Relaxed structures from a DFT study of the etch step (*O)2SiF2 + HF(g) + H2O(g) → (*O)SiF3 + *OH + H2O(g) (HF breaking the Si-O back bond, with H2O as the proton's relay; once the site has reacted with 1 HF) on α-cristobalite SiO2(101) with 4.9 single silanols per nm²

They can include metastable forms and reference structures, such as a clean host or a free molecule. Learned potentials proposed many of the starting structures, and made any amorphous part.

A slab (F3H19O64Si32), relaxed in r2SCAN+rVV10 with the first 40 atoms held:
118
Lattice="12.8567 0 0 -2.0524 12.6918 0 0 0 22.5" pbc="T T F"
H 7.08 2.814 6
H 3.353 5.987 6
H -0.375 9.16 6
H 8.755 12.333 6
H 1.73 0.184 6.474
H 10.859 3.357 6.474
H 7.132 6.53 6.474
H 3.405 9.703 6.474
O 5.86 1.102 7.332
O 2.133 4.275 7.332
O 11.262 7.448 7.332
O 7.535 10.621 7.332
Si 6.589 2.542 7.355
Si 2.862 5.715 7.355
Si -0.866 8.888 7.355
Si 8.264 12.061 7.355
Si 2.254 0.295 7.843
O 9.267 0.518 7.774
Si 11.383 3.467 7.843
O 5.539 3.691 7.774
Si 7.656 6.64 7.843
O 1.812 6.864 7.774
Si 3.929 9.813 7.843
O 10.941 10.037 7.774
O 0 2.816 7.898
O 9.129 5.989 7.898
O 5.402 9.162 7.898
O 1.675 12.335 7.898
Si 5.232 0.017 8.345
O 2.383 1.84 8.29
Si 1.505 3.19 8.345
O 11.512 5.013 8.29
Si 10.634 6.363 8.345
O 7.785 8.186 8.29
Si 6.907 9.536 8.345
O 4.058 11.358 8.29
O 7.806 2.577 8.414
O 4.078 5.75 8.414
O 0.351 8.923 8.414
O 9.481 12.096 8.414
Si 9.1 1.717 8.843
O 10.405 2.668 8.868
Si 5.382 4.893 8.851
O 6.679 5.852 8.859
Si 1.649 8.063 8.854
O 2.95 9.022 8.861
Si 10.78 11.24 8.854
O -0.771 12.191 8.861
O 5.262 0.622 9.848
O 1.536 3.848 9.814
O 10.64 7.032 9.815
O 6.96 10.157 9.824
O 8.847 1.092 10.321
O 5.248 4.293 10.344
O 1.453 7.485 10.349
O 10.579 10.704 10.362
H 5.314 11.922 10.722
O 0.063 2.227 11.239
Si 4.572 0.51 11.31
Si 0.857 3.635 11.258
O 9.109 5.506 11.281
Si 9.962 6.884 11.266
O 5.434 8.603 11.342
Si 6.236 10.001 11.261
O 5.204 11.25 11.405
O 1.784 11.773 11.415
O 3.532 1.726 11.546
O -0.162 4.858 11.548
O 9 8.132 11.594
Si 9.402 1.422 11.812
Si 5.694 4.565 11.88
Si 1.934 7.707 11.882
Si 11.069 10.957 11.888
O 10.84 0.741 12.02
O 9.58 3.016 11.988
O 3.398 7.079 12.114
O -0.324 10.322 12.098
O 7.16 3.945 12.209
O 5.811 6.142 12.176
O 2.042 9.276 12.235
Si 8.718 4.339 12.325
O -1.67 12.524 12.26
O 5.731 0.704 12.418
Si 12.362 1.188 12.352
O 2 3.663 12.399
O 11.133 6.841 12.384
Si 4.934 7.483 12.407
O 7.381 10.059 12.399
Si 1.218 10.648 12.44
Si 3.348 2.824 12.745
Si -0.405 5.959 12.711
O 4.619 3.819 12.817
O 0.871 6.939 12.839
Si 8.725 9.239 12.755
O 8.362 0.828 12.89
O 10.005 10.219 12.859
Si 6.909 0.494 13.461
O 12.512 1.934 13.78
O 9.077 4.817 13.852
O 5.07 8.025 13.922
H 10.024 4.987 14.014
O 1.331 11.181 13.965
O -0.803 5.197 14.101
F 4.795 11.771 14.143
O 3.241 2.129 14.197
O 8.382 8.532 14.177
H -0.371 4.351 14.277
H 5.949 8.231 14.257
H 2.45 1.624 14.402
H 11.848 1.717 14.472
H 2.136 10.997 14.454
H 9.058 8.022 14.627
F 6.653 1.506 14.659
H 8.76 3.662 15.208
F 10.599 1.421 15.466
H 9.843 2.053 15.638
H 7.918 2.473 15.719
O 8.75 2.942 15.869

A slab (F3H19O64Si32), relaxed in r2SCAN+rVV10 with the first 40 atoms held:
118
Lattice="12.8567 0 0 -2.0524 12.6918 0 0 0 22.5" pbc="T T F"
H 7.08 2.814 6
H 3.353 5.987 6
H -0.375 9.16 6
H 8.755 12.333 6
H 1.73 0.184 6.474
H 10.859 3.357 6.474
H 7.132 6.53 6.474
H 3.405 9.703 6.474
O 5.86 1.102 7.332
O 2.133 4.275 7.332
O 11.262 7.448 7.332
O 7.535 10.621 7.332
Si 6.589 2.542 7.355
Si 2.862 5.715 7.355
Si -0.866 8.888 7.355
Si 8.264 12.061 7.355
Si 2.254 0.295 7.843
O 9.267 0.518 7.774
Si 11.383 3.467 7.843
O 5.539 3.691 7.774
Si 7.656 6.64 7.843
O 1.812 6.864 7.774
Si 3.929 9.813 7.843
O 10.941 10.037 7.774
O 0 2.816 7.898
O 9.129 5.989 7.898
O 5.402 9.162 7.898
O 1.675 12.335 7.898
Si 5.232 0.017 8.345
O 2.383 1.84 8.29
Si 1.505 3.19 8.345
O 11.512 5.013 8.29
Si 10.634 6.363 8.345
O 7.785 8.186 8.29
Si 6.907 9.536 8.345
O 4.058 11.358 8.29
O 7.806 2.577 8.414
O 4.078 5.75 8.414
O 0.351 8.923 8.414
O 9.481 12.096 8.414
Si 5.374 4.894 8.846
Si 9.103 1.721 8.851
O 10.407 2.671 8.869
O 6.681 5.843 8.863
Si 1.649 8.063 8.85
O 2.951 9.023 8.861
Si 10.78 11.239 8.854
O -0.771 12.19 8.862
O 1.537 3.841 9.816
O 10.674 6.998 9.827
O 6.964 10.142 9.836
O 5.274 0.61 9.852
O 5.148 4.306 10.327
O 1.449 7.472 10.334
O 8.871 1.153 10.353
O 10.582 10.69 10.358
H 5.226 11.77 10.799
O 0.104 2.181 11.235
Si 4.585 0.466 11.311
Si 0.877 3.604 11.265
O 9.15 5.431 11.272
Si 10.021 6.801 11.283
O 5.517 8.472 11.304
Si 6.272 9.899 11.278
O 1.822 11.716 11.392
O 5.209 11.108 11.499
O 3.525 1.658 11.561
O -0.153 4.803 11.587
O 9.028 8.038 11.591
Si 5.672 4.488 11.845
Si 9.418 1.407 11.861
Si 1.954 7.669 11.86
Si -1.761 10.918 11.88
O 10.865 0.735 12.032
O 7.144 3.827 11.979
O 3.418 7.015 12.046
O -0.297 10.278 12.07
O 9.566 2.983 12.208
O 5.826 6.044 12.247
O 2.086 9.236 12.222
Si 8.649 4.306 12.312
O -1.655 12.478 12.272
O 5.749 0.647 12.417
Si 12.397 1.156 12.356
O 2.032 3.627 12.394
O 11.163 6.757 12.421
Si 4.946 7.399 12.383
O 7.414 9.921 12.428
Si 1.247 10.599 12.421
Si 3.351 2.76 12.756
O 4.652 3.718 12.82
Si -0.355 5.9 12.769
O 0.896 6.925 12.821
Si 8.794 9.141 12.751
O 8.385 0.711 12.886
O 10.038 10.163 12.852
Si 6.92 0.493 13.477
O -0.281 1.897 13.784
O 8.778 4.865 13.843
O 5.017 7.997 13.885
O 1.335 11.135 13.946
H 8.673 5.808 14.014
O 3.223 2.071 14.209
O -0.568 5.178 14.197
H 5.865 8.28 14.237
O 8.6 8.337 14.163
H -0.329 4.247 14.262
F 4.755 11.823 14.256
H 2.392 1.64 14.427
H 2.169 11.043 14.413
H 11.929 1.662 14.489
F 6.709 1.604 14.593
H 9.17 8.585 14.893
H 8.977 3.692 15.186
F 10.711 1.307 15.485
H 9.993 1.992 15.614
H 8.087 2.52 15.637
O 8.943 2.935 15.803

A slab (F3H19O64Si32), relaxed in r2SCAN+rVV10 with the first 40 atoms held:
118
Lattice="12.8567 0 0 -2.0524 12.6918 0 0 0 22.5" pbc="T T F"
H 7.08 2.814 6
H 3.353 5.987 6
H -0.375 9.16 6
H 8.755 12.333 6
H 1.73 0.184 6.474
H 10.859 3.357 6.474
H 7.132 6.53 6.474
H 3.405 9.703 6.474
O 5.86 1.102 7.332
O 2.133 4.275 7.332
O 11.262 7.448 7.332
O 7.535 10.621 7.332
Si 6.589 2.542 7.355
Si 2.862 5.715 7.355
Si -0.866 8.888 7.355
Si 8.264 12.061 7.355
Si 2.254 0.295 7.843
O 9.267 0.518 7.774
Si 11.383 3.467 7.843
O 5.539 3.691 7.774
Si 7.656 6.64 7.843
O 1.812 6.864 7.774
Si 3.929 9.813 7.843
O 10.941 10.037 7.774
O 0 2.816 7.898
O 9.129 5.989 7.898
O 5.402 9.162 7.898
O 1.675 12.335 7.898
Si 5.232 0.017 8.345
O 2.383 1.84 8.29
Si 1.505 3.19 8.345
O 11.512 5.013 8.29
Si 10.634 6.363 8.345
O 7.785 8.186 8.29
Si 6.907 9.536 8.345
O 4.058 11.358 8.29
O 7.806 2.577 8.414
O 4.078 5.75 8.414
O 0.351 8.923 8.414
O 9.481 12.096 8.414
Si 9.104 1.717 8.847
Si 5.378 4.894 8.849
Si 1.652 8.067 8.847
O 10.405 2.672 8.866
O 6.68 5.847 8.862
O 2.952 9.024 8.86
Si 10.78 11.237 8.852
O -0.775 12.194 8.86
O 5.272 0.638 9.843
O 1.497 3.84 9.822
O 10.638 6.999 9.829
O 6.975 10.156 9.823
O 8.896 1.098 10.333
O 5.18 4.318 10.342
O 1.468 7.494 10.343
O 10.599 10.656 10.344
H 5.36 11.968 10.829
Si 4.559 0.515 11.291
O -0.034 2.287 11.283
Si 0.802 3.673 11.266
O 9.047 5.55 11.347
Si 9.951 6.893 11.283
O 5.434 8.597 11.329
Si 6.245 9.997 11.254
O 1.738 11.79 11.344
O 5.178 11.21 11.397
O 3.515 1.736 11.515
O -0.164 4.926 11.574
O 9.019 8.176 11.558
Si 9.371 1.459 11.849
Si 5.653 4.546 11.874
Si 1.949 7.749 11.867
Si 11.07 10.939 11.87
O 9.54 3.052 12.02
O 7.11 3.893 12.115
O 3.405 7.105 12.128
O -0.322 10.321 12.133
O -1.675 12.527 12.141
O 10.805 0.798 12.161
O 5.791 6.115 12.226
O 2.081 9.322 12.202
Si 8.641 4.353 12.349
O 5.664 0.668 12.448
Si 12.362 1.169 12.363
O 1.959 3.667 12.398
O 11.103 6.831 12.418
Si 4.953 7.48 12.398
O 7.376 10.052 12.404
Si 1.226 10.679 12.408
Si 3.299 2.819 12.71
O 8.263 0.856 12.84
O 4.576 3.804 12.821
Si -0.393 6.024 12.752
O 0.873 7.027 12.83
Si 8.736 9.24 12.761
O 9.997 10.247 12.855
Si 6.856 0.545 13.52
O -0.28 1.741 13.876
O 8.88 4.758 13.907
O 5.27 7.997 13.911
O 1.4 11.24 13.922
O 2.962 2.108 14.133
H 9.353 5.566 14.13
H 0.624 1.75 14.217
O -0.667 5.327 14.188
O 8.561 8.468 14.172
H 4.977 8.875 14.168
F 4.679 11.804 14.172
H 2.265 11.15 14.329
H 7.656 8.261 14.431
H 3.654 1.628 14.594
F 6.492 1.607 14.623
H 0.069 4.95 14.673
H 11.021 2.319 14.825
H 9.772 3.253 14.872
O 10.158 2.448 15.248
H 9.307 1.166 15.412
F 8.787 0.355 15.493

A slab (F2H16O63Si32), relaxed in r2SCAN+rVV10 with the first 40 atoms held:
113
Lattice="12.8567 0 0 -2.0524 12.6918 0 0 0 22.5" pbc="T T F"
H 7.08 2.814 6
H 3.353 5.987 6
H -0.375 9.16 6
H 8.755 12.333 6
H 1.73 0.184 6.474
H 10.859 3.357 6.474
H 7.132 6.53 6.474
H 3.405 9.703 6.474
O 5.86 1.102 7.332
O 2.133 4.275 7.332
O 11.262 7.448 7.332
O 7.535 10.621 7.332
Si 6.589 2.542 7.355
Si 2.862 5.715 7.355
Si -0.866 8.888 7.355
Si 8.264 12.061 7.355
Si 2.254 0.295 7.843
O 9.267 0.518 7.774
Si 11.383 3.467 7.843
O 5.539 3.691 7.774
Si 7.656 6.64 7.843
O 1.812 6.864 7.774
Si 3.929 9.813 7.843
O 10.941 10.037 7.774
O 0 2.816 7.898
O 9.129 5.989 7.898
O 5.402 9.162 7.898
O 1.675 12.335 7.898
Si 5.232 0.017 8.345
O 2.383 1.84 8.29
Si 1.505 3.19 8.345
O 11.512 5.013 8.29
Si 10.634 6.363 8.345
O 7.785 8.186 8.29
Si 6.907 9.536 8.345
O 4.058 11.358 8.29
O 7.806 2.577 8.414
O 4.078 5.75 8.414
O 0.351 8.923 8.414
O 9.481 12.096 8.414
Si 9.106 1.72 8.85
O 10.407 2.672 8.866
Si 5.379 4.893 8.851
O 6.678 5.849 8.86
Si 1.649 8.065 8.854
O 2.951 9.023 8.861
Si 10.779 11.237 8.852
O -0.773 12.191 8.862
O 1.519 3.851 9.813
O 10.648 7.035 9.81
O 6.955 10.15 9.827
O 5.271 0.619 9.85
O 5.206 4.299 10.34
O 10.568 10.673 10.347
O 8.905 1.125 10.35
O 1.45 7.5 10.353
H 5.374 11.974 10.763
O 0.019 2.24 11.235
Si 0.818 3.648 11.247
O 9.062 5.515 11.227
Si 9.935 6.877 11.244
Si 4.561 0.506 11.299
Si 6.225 10.013 11.264
O 5.412 8.622 11.366
O 5.195 11.263 11.39
O 1.724 11.791 11.381
O 3.53 1.737 11.515
O -0.191 4.872 11.546
O 8.977 8.134 11.554
Si 9.4 1.491 11.861
Si 5.659 4.57 11.874
Si 1.907 7.721 11.893
Si 11.044 10.925 11.875
O 9.565 3.083 12.047
O 3.369 7.099 12.144
O -0.347 10.294 12.1
O 10.834 0.834 12.176
O 7.124 3.953 12.169
O 5.768 6.146 12.177
O -1.688 12.501 12.201
Si 8.667 4.398 12.335
O 2.011 9.289 12.266
O 5.678 0.669 12.45
Si 12.397 1.184 12.374
O 1.967 3.673 12.386
O 11.089 6.835 12.381
Si 4.91 7.496 12.425
O 7.378 10.078 12.396
Si 1.192 10.669 12.419
Si 3.308 2.827 12.704
Si -0.443 5.968 12.715
Si 8.701 9.213 12.738
O 4.583 3.813 12.817
O 0.83 6.959 12.834
O 8.314 0.887 12.882
O 9.979 10.202 12.854
Si 6.882 0.527 13.489
O -0.193 1.84 13.84
O 8.948 4.985 13.823
O 5.061 8.022 13.943
O 1.399 11.31 13.899
O 2.961 2.097 14.117
H 9.869 4.967 14.121
O -0.808 5.217 14.115
O 8.358 8.454 14.133
H 0.715 1.779 14.167
F 4.853 11.805 14.169
H -0.374 4.379 14.307
H 8.774 7.606 14.313
H 5.942 8.26 14.255
H 3.598 1.487 14.498
H 1.605 10.714 14.622
F 6.564 1.543 14.654

A slab (F3H17O63Si32), relaxed in r2SCAN+rVV10 with the first 40 atoms held:
115
Lattice="12.8567 0 0 -2.0524 12.6918 0 0 0 22.5" pbc="T T F"
H 7.08 2.814 6
H 3.353 5.987 6
H -0.375 9.16 6
H 8.755 12.333 6
H 1.73 0.184 6.474
H 10.859 3.357 6.474
H 7.132 6.53 6.474
H 3.405 9.703 6.474
O 5.86 1.102 7.332
O 2.133 4.275 7.332
O 11.262 7.448 7.332
O 7.535 10.621 7.332
Si 6.589 2.542 7.355
Si 2.862 5.715 7.355
Si -0.866 8.888 7.355
Si 8.264 12.061 7.355
Si 2.254 0.295 7.843
O 9.267 0.518 7.774
Si 11.383 3.467 7.843
O 5.539 3.691 7.774
Si 7.656 6.64 7.843
O 1.812 6.864 7.774
Si 3.929 9.813 7.843
O 10.941 10.037 7.774
O 0 2.816 7.898
O 9.129 5.989 7.898
O 5.402 9.162 7.898
O 1.675 12.335 7.898
Si 5.232 0.017 8.345
O 2.383 1.84 8.29
Si 1.505 3.19 8.345
O 11.512 5.013 8.29
Si 10.634 6.363 8.345
O 7.785 8.186 8.29
Si 6.907 9.536 8.345
O 4.058 11.358 8.29
O 7.806 2.577 8.414
O 4.078 5.75 8.414
O 0.351 8.923 8.414
O 9.481 12.096 8.414
Si 9.106 1.719 8.849
O 10.407 2.671 8.866
Si 5.378 4.893 8.851
O 6.678 5.849 8.859
Si 1.65 8.064 8.852
O 2.952 9.021 8.861
Si 10.778 11.237 8.851
O -0.777 12.193 8.86
O 1.534 3.873 9.804
O 10.662 7.051 9.803
O 6.951 10.151 9.831
O 5.249 0.609 9.853
O 5.207 4.299 10.341
O 1.458 7.481 10.345
O 10.551 10.677 10.347
O 8.924 1.122 10.357
H 5.503 12.041 10.888
O 0.094 2.249 11.235
O 9.056 5.566 11.219
Si 9.953 6.91 11.239
O 1.575 11.743 11.222
Si 4.496 0.423 11.28
Si 0.867 3.671 11.253
O 5.386 8.625 11.347
Si 6.222 10 11.265
O 5.216 11.278 11.41
O 9.008 8.176 11.55
O 3.557 1.71 11.56
O -0.158 4.878 11.569
Si 9.475 1.542 11.833
Si 5.682 4.564 11.87
Si 1.915 7.732 11.881
Si 11.027 10.924 11.875
O 9.628 3.137 11.971
O 10.899 0.869 12.145
O 7.16 3.964 12.135
O -0.401 10.223 12.114
O 5.777 6.145 12.17
O 3.372 7.106 12.157
O 2.025 9.313 12.194
O -1.641 12.497 12.185
Si 8.695 4.421 12.304
Si 1.135 10.652 12.347
Si 12.467 1.192 12.368
O 2.029 3.704 12.377
O 11.102 6.843 12.376
Si 4.916 7.491 12.419
O 7.354 10.057 12.414
H 4.15 12.337 12.41
O 5.553 0.365 12.51
Si 3.345 2.825 12.721
Si -0.425 5.988 12.722
Si 8.701 9.227 12.748
O 4.63 3.798 12.828
O 0.838 6.989 12.836
O 8.394 0.975 12.893
O 9.939 10.259 12.868
O -0.133 1.834 13.838
O 8.981 4.948 13.812
O 1.291 11.278 13.839
O 5.097 8.036 13.928
O 2.971 2.115 14.138
H 9.906 4.954 14.099
O -0.803 5.253 14.126
O 8.367 8.452 14.135
H 0.777 1.788 14.168
H 5.992 8.197 14.247
H 2.165 11.24 14.235
Si 7.86 0.91 14.391
H 3.538 1.399 14.438
H -0.337 4.442 14.357
H 8.866 7.664 14.366
F 6.813 2.029 14.703
F 5.141 12.206 14.659
F 9.047 1.078 15.401

A slab (F3H17O63Si32), relaxed in r2SCAN+rVV10 with the first 40 atoms held:
115
Lattice="12.8567 0 0 -2.0524 12.6918 0 0 0 22.5" pbc="T T F"
H 7.08 2.814 6
H 3.353 5.987 6
H -0.375 9.16 6
H 8.755 12.333 6
H 1.73 0.184 6.474
H 10.859 3.357 6.474
H 7.132 6.53 6.474
H 3.405 9.703 6.474
O 5.86 1.102 7.332
O 2.133 4.275 7.332
O 11.262 7.448 7.332
O 7.535 10.621 7.332
Si 6.589 2.542 7.355
Si 2.862 5.715 7.355
Si -0.866 8.888 7.355
Si 8.264 12.061 7.355
Si 2.254 0.295 7.843
O 9.267 0.518 7.774
Si 11.383 3.467 7.843
O 5.539 3.691 7.774
Si 7.656 6.64 7.843
O 1.812 6.864 7.774
Si 3.929 9.813 7.843
O 10.941 10.037 7.774
O 0 2.816 7.898
O 9.129 5.989 7.898
O 5.402 9.162 7.898
O 1.675 12.335 7.898
Si 5.232 0.017 8.345
O 2.383 1.84 8.29
Si 1.505 3.19 8.345
O 11.512 5.013 8.29
Si 10.634 6.363 8.345
O 7.785 8.186 8.29
Si 6.907 9.536 8.345
O 4.058 11.358 8.29
O 7.806 2.577 8.414
O 4.078 5.75 8.414
O 0.351 8.923 8.414
O 9.481 12.096 8.414
Si 9.106 1.719 8.85
Si 10.776 11.237 8.849
O 10.407 2.672 8.866
Si 5.378 4.892 8.852
O 6.678 5.849 8.859
Si 1.65 8.064 8.854
O 2.951 9.022 8.862
O -0.775 12.189 8.862
O 1.542 3.872 9.805
O 10.668 7.051 9.803
O 6.941 10.154 9.831
O 5.255 0.601 9.853
O 5.208 4.297 10.342
O 10.532 10.675 10.341
O 8.927 1.129 10.36
O 1.457 7.494 10.353
H 5.458 12.038 10.956
O 0.134 2.219 11.228
O 9.074 5.54 11.203
Si 9.959 6.891 11.236
Si 4.514 0.442 11.287
Si 0.883 3.654 11.254
Si 6.221 9.996 11.27
O 1.601 11.755 11.273
O 5.404 8.609 11.352
O 5.191 11.247 11.444
O 3.557 1.726 11.522
O -0.159 4.846 11.572
O 9.005 8.148 11.552
Si 9.494 1.53 11.835
Si 5.687 4.553 11.87
Si 1.915 7.722 11.892
Si 11.03 10.898 11.864
O 9.639 3.123 12.005
O 10.925 0.859 12.12
O 7.166 3.955 12.128
O -0.394 10.186 12.056
O 5.78 6.133 12.178
O 3.376 7.102 12.155
O -1.627 12.466 12.197
Si 8.7 4.411 12.303
O 2.009 9.295 12.254
Si 12.491 1.169 12.36
O 2.038 3.7 12.386
O 11.11 6.824 12.372
Si 4.921 7.481 12.422
O 7.37 10.055 12.405
Si 1.128 10.645 12.353
O 5.57 0.453 12.514
H 4.091 12.362 12.537
Si 3.354 2.812 12.712
Si -0.424 5.961 12.721
Si 8.703 9.206 12.745
O 4.638 3.785 12.83
O 0.843 6.958 12.839
O 8.434 0.937 12.9
O 9.957 10.223 12.868
O -0.116 1.817 13.83
O 8.977 4.975 13.801
O 1.292 11.341 13.815
O 5.098 8.021 13.934
O 2.993 2.057 14.11
H 9.9 4.97 14.096
O -0.803 5.227 14.127
O 8.364 8.43 14.132
H 0.796 1.781 14.154
H 5.993 8.198 14.248
H 3.535 1.296 14.345
H -0.363 4.397 14.338
H 8.794 7.588 14.311
Si 7.929 0.893 14.41
H 1.313 10.77 14.585
F 6.944 2.062 14.741
F 5.156 12.22 14.682
F 9.143 1.006 15.397

A slab (F3H17O63Si32), relaxed in r2SCAN+rVV10 with the first 40 atoms held:
115
Lattice="12.8567 0 0 -2.0524 12.6918 0 0 0 22.5" pbc="T T F"
H 7.08 2.814 6
H 3.353 5.987 6
H -0.375 9.16 6
H 8.755 12.333 6
H 1.73 0.184 6.474
H 10.859 3.357 6.474
H 7.132 6.53 6.474
H 3.405 9.703 6.474
O 5.86 1.102 7.332
O 2.133 4.275 7.332
O 11.262 7.448 7.332
O 7.535 10.621 7.332
Si 6.589 2.542 7.355
Si 2.862 5.715 7.355
Si -0.866 8.888 7.355
Si 8.264 12.061 7.355
Si 2.254 0.295 7.843
O 9.267 0.518 7.774
Si 11.383 3.467 7.843
O 5.539 3.691 7.774
Si 7.656 6.64 7.843
O 1.812 6.864 7.774
Si 3.929 9.813 7.843
O 10.941 10.037 7.774
O 0 2.816 7.898
O 9.129 5.989 7.898
O 5.402 9.162 7.898
O 1.675 12.335 7.898
Si 5.232 0.017 8.345
O 2.383 1.84 8.29
Si 1.505 3.19 8.345
O 11.512 5.013 8.29
Si 10.634 6.363 8.345
O 7.785 8.186 8.29
Si 6.907 9.536 8.345
O 4.058 11.358 8.29
O 7.806 2.577 8.414
O 4.078 5.75 8.414
O 0.351 8.923 8.414
O 9.481 12.096 8.414
Si 10.779 11.238 8.85
Si 9.106 1.718 8.852
O 10.406 2.676 8.862
Si 5.378 4.89 8.856
O 6.679 5.846 8.862
Si 1.649 8.063 8.85
O 2.954 9.023 8.873
O -0.775 12.192 8.863
O 5.236 0.636 9.835
O 1.545 3.863 9.809
O 10.661 7.033 9.812
O 6.896 10.159 9.833
O 1.453 7.479 10.343
O 10.571 10.662 10.343
O 8.941 1.142 10.358
O 5.198 4.299 10.35
O 0.152 2.188 11.231
O 9.145 5.455 11.23
O 5.622 8.321 11.247
O 1.725 11.635 11.208
Si 4.545 0.379 11.271
Si 0.903 3.62 11.263
Si 9.986 6.836 11.258
Si 6.225 9.827 11.264
H 4.127 10.411 11.535
O 3.49 1.558 11.601
O -0.129 4.812 11.608
O 9.008 8.073 11.594
O 4.988 10.847 11.585
Si 9.508 1.449 11.84
Si 5.708 4.424 11.886
Si 1.962 7.675 11.868
Si 11.069 10.877 11.868
O 10.95 0.781 12.087
O 9.665 3.032 12.112
O 7.205 3.845 12.062
O 3.43 7.045 12.065
O -0.342 10.184 12.079
O 2.1 9.256 12.219
O -1.587 12.441 12.215
Si 8.721 4.331 12.32
Si 1.192 10.596 12.34
H 4.36 12.507 12.268
Si 12.501 1.133 12.357
O 2.079 3.652 12.374
O 5.782 5.962 12.354
O 11.157 6.805 12.376
Si 4.981 7.356 12.395
O 7.382 10.02 12.374
O 5.652 0.394 12.452
Si 3.341 2.704 12.738
Si -0.381 5.943 12.742
Si 8.719 9.181 12.745
O 4.687 3.587 12.818
O 0.9 6.931 12.835
O 9.985 10.184 12.847
O 8.465 0.784 12.89
O -0.14 1.79 13.828
O 8.918 4.93 13.818
O 5.079 8.067 13.843
O 1.337 11.256 13.82
H 0.764 1.755 14.174
O 2.928 2.029 14.163
H 9.821 4.914 14.163
O -0.747 5.239 14.163
H 5.955 8.235 14.209
O 8.365 8.459 14.156
H 2.212 11.224 14.218
Si 7.988 0.791 14.411
H 3.395 1.23 14.424
H -0.314 4.407 14.38
H 8.819 7.643 14.385
F 7.078 2.022 14.738
F 5.131 12.172 14.722
F 9.22 0.843 15.378

A slab (F3H17O63Si32), relaxed in r2SCAN+rVV10 with the first 40 atoms held:
115
Lattice="12.8567 0 0 -2.0524 12.6918 0 0 0 22.5" pbc="T T F"
H 7.08 2.814 6
H 3.353 5.987 6
H -0.375 9.16 6
H 8.755 12.333 6
H 1.73 0.184 6.474
H 10.859 3.357 6.474
H 7.132 6.53 6.474
H 3.405 9.703 6.474
O 5.86 1.102 7.332
O 2.133 4.275 7.332
O 11.262 7.448 7.332
O 7.535 10.621 7.332
Si 6.589 2.542 7.355
Si 2.862 5.715 7.355
Si -0.866 8.888 7.355
Si 8.264 12.061 7.355
Si 2.254 0.295 7.843
O 9.267 0.518 7.774
Si 11.383 3.467 7.843
O 5.539 3.691 7.774
Si 7.656 6.64 7.843
O 1.812 6.864 7.774
Si 3.929 9.813 7.843
O 10.941 10.037 7.774
O 0 2.816 7.898
O 9.129 5.989 7.898
O 5.402 9.162 7.898
O 1.675 12.335 7.898
Si 5.232 0.017 8.345
O 2.383 1.84 8.29
Si 1.505 3.19 8.345
O 11.512 5.013 8.29
Si 10.634 6.363 8.345
O 7.785 8.186 8.29
Si 6.907 9.536 8.345
O 4.058 11.358 8.29
O 7.806 2.577 8.414
O 4.078 5.75 8.414
O 0.351 8.923 8.414
O 9.481 12.096 8.414
Si 9.11 1.722 8.842
Si 1.647 8.064 8.848
Si 10.779 11.238 8.843
O 10.41 2.678 8.865
Si 5.375 4.892 8.858
O 6.683 5.841 8.865
O 2.951 9.018 8.865
O -0.772 12.191 8.864
O 1.537 3.895 9.788
O 10.637 6.988 9.833
O 6.946 10.148 9.835
O 5.253 0.604 9.867
O 8.951 1.128 10.335
O 1.415 7.481 10.334
O 10.572 10.647 10.327
O 5.173 4.318 10.358
O 0.267 2.112 11.182
Si 0.908 3.596 11.232
O 5.626 8.339 11.232
Si 4.594 0.389 11.325
O 9.278 5.294 11.308
Si 10.021 6.734 11.304
Si 6.293 9.816 11.276
O 1.841 11.63 11.368
O 3.513 1.556 11.629
O -0.19 4.71 11.614
O 5.103 10.843 11.646
O 9 7.928 11.675
Si 9.556 1.3 11.821
Si 1.969 7.601 11.846
Si -1.72 10.814 11.831
H 5.389 11.748 11.839
Si 5.705 4.436 11.886
O 3.45 6.975 11.937
O 11.05 0.728 12.005
O 7.187 3.824 12.017
O -0.269 10.116 11.967
O -1.506 12.371 12.213
Si 12.595 1.073 12.311
O 9.564 2.843 12.266
O 2.101 3.699 12.315
Si 4.969 7.353 12.34
O 2.095 9.146 12.318
Si 8.709 4.214 12.383
O 5.789 5.968 12.382
O 11.223 6.771 12.386
O 7.475 9.926 12.386
Si 1.244 10.516 12.375
O 5.741 0.523 12.486
O 8.607 0.33 12.743
Si 3.325 2.74 12.732
O 4.703 3.578 12.833
Si -0.358 5.855 12.755
O 0.965 6.787 12.818
Si 8.813 9.095 12.792
O 10.086 10.096 12.821
H 7.029 12.379 13.282
O -0.076 1.749 13.777
O 5.105 8.012 13.821
O 1.36 11.197 13.848
O 8.788 4.823 13.879
H 4.786 8.911 13.937
Si 6.22 0.57 14.004
H 0.838 1.779 14.106
O 2.827 2.138 14.158
H 9.662 5.006 14.243
O -0.707 5.17 14.186
O 8.685 8.503 14.289
F 7.072 1.832 14.355
H -0.338 4.3 14.369
H 7.929 7.942 14.481
F 4.867 11.939 14.48
H 3.408 1.525 14.625
H 1.121 10.679 14.618
F 4.969 0.692 14.974
